Relaxed structures from a DFT study of rutile TiO2; (100) film at -2% biaxial strain

They can include metastable forms, forms that only their symmetry keeps from distorting, and reference structures, such as a clean host or a free molecule. Many lattices were held, and may come from another functional. Learned potentials proposed many of the starting structures, and made any amorphous part.

A crystal, started in the rutile structure (TiO2), relaxed in PBEsol while clamped as a (100) film:
{"group": "Pnnm", "cell": {"a": 4.501, "b": 4.705, "c": 2.88}, "sites": [["O", "4g", 0.2077, 0.6854, 0], ["Ti", "2d", 0, 0.5, 0.5]]}

A crystal, started in the rutile structure (TiO2), relaxed in r2SCAN+rVV10 while clamped as a (100) film:
{"group": "Pnnm", "cell": {"a": 4.492, "b": 4.698, "c": 2.892}, "sites": [["O", "4g", 0.2087, 0.6846, 0], ["Ti", "2d", 0, 0.5, 0.5]]}

A crystal, started in the rutile structure (TiO2), relaxed in LDA while clamped as a (100) film:
{"group": "Pnnm", "cell": {"a": 4.46, "b": 4.667, "c": 2.861}, "sites": [["O", "4g", 0.2096, 0.6848, 0], ["Ti", "2d", 0, 0.5, 0.5]]}
